Relaxed surfaces of Nb2N3 (P-4m2)

Miller indices refer to the conventional cell with roughly a = 3.0 Å, c = 5.8 Å. A slab's termination, or an adsorbate's site, needn't be the most stable one. Unless it was free, the lattice is the bulk crystal's, which may come from another functional.

A (001) slab (6 N and 4 Nb atoms), relaxed in r2SCAN:
10
Lattice="2.9756 0 0 0 2.9756 0 0 0 24.7474" pbc="T T F"
N 1.488 0 7.372
Nb 0 1.488 7.979
N 1.488 1.488 9.475
Nb 1.488 0 10.966
N 0 1.488 11.546
N 1.488 0 13.202
Nb 0 1.488 13.782
N 1.488 1.488 15.272
Nb 1.488 0 16.768
N 0 1.488 17.376
